Relaxed point defects in Hf4TaN4 (I4/m)

Each is one defect in a periodic cell, named by the atoms that it adds and removes. Nearby atoms may have rearranged, and its site needn't be the most stable one. Unless it was free, the lattice is the bulk crystal's, which may come from another functional.

One Hf vacancy (Hf31N32Ta8), relaxed in r2SCAN:
71
Lattice="-7.0222 7.0222 0 7.0222 0 9.1239 14.0445 14.0445 18.2479" pbc="T T T"
Hf -4.939 7.768 2.227
N -1.382 4.19 2.267
Hf 1.41 2.808 4.605
N 0.688 4.912 4.565
N -2.107 6.331 4.555
Hf -2.813 8.431 4.568
N 4.202 1.392 6.85
Ta 3.526 3.496 6.852
Hf 0.703 4.933 6.858
N 2.821 5.63 6.853
Hf 2.083 7.768 6.897
Hf -0.662 9.123 6.891
N -1.382 11.212 6.857
N 6.272 2.07 9.124
Hf 5.694 4.171 9.124
Hf 2.844 5.55 9.124
N 4.912 6.334 9.124
Ta 0.029 7.077 9.124
N 2.123 7.647 9.124
Hf 4.156 8.423 9.124
N 0.677 11.999 9.124
Hf 7.747 4.855 11.371
Hf 4.917 6.317 11.399
N 4.185 8.426 11.39
Hf 6.305 9.121 11.402
Ta 3.495 10.533 11.434
N 5.621 11.229 11.403
N 2.815 12.637 11.394
Hf 2.085 14.738 11.401
N 8.46 2.828 11.48
Hf 8.432 9.83 13.643
Hf 9.836 5.612 13.696
Ta 7.029 7.032 13.687
N 9.134 7.711 13.686
N 6.34 9.136 13.691
Hf 5.617 11.228 13.693
N 7.71 11.934 13.682
N 4.915 13.354 13.693
Hf 4.209 15.453 13.679
N 8.46 9.85 15.892
Ta 10.517 10.533 15.938
Hf 11.939 6.317 15.972
N 11.207 8.426 15.982
Hf 7.747 11.878 16.001
N 9.837 12.637 15.977
Hf 9.107 14.738 15.97
Hf 6.305 16.143 15.969
N 5.621 18.251 15.969
Ta 14.016 7.077 18.248
N 13.322 9.156 18.248
Hf 12.603 11.231 18.248
Hf 9.776 12.606 18.248
N 11.917 13.366 18.248
N 9.111 14.713 18.248
Hf 11.196 15.447 18.248
Hf 8.414 16.853 18.248
N 7.71 18.973 18.248
N 15.435 9.85 20.516
Hf 14.748 11.955 20.514
Hf 11.936 13.35 20.522
N 11.224 15.437 20.521
Hf 13.382 16.145 20.481
Ta 10.548 17.541 20.52
N 9.844 19.674 20.519
Hf 16.858 12.634 22.8
Ta 14.052 14.055 22.809
N 16.157 14.734 22.81
N 13.362 16.158 22.805
Hf 12.639 18.251 22.803
Hf 18.958 13.35 25.098
N 15.435 16.872 25.104
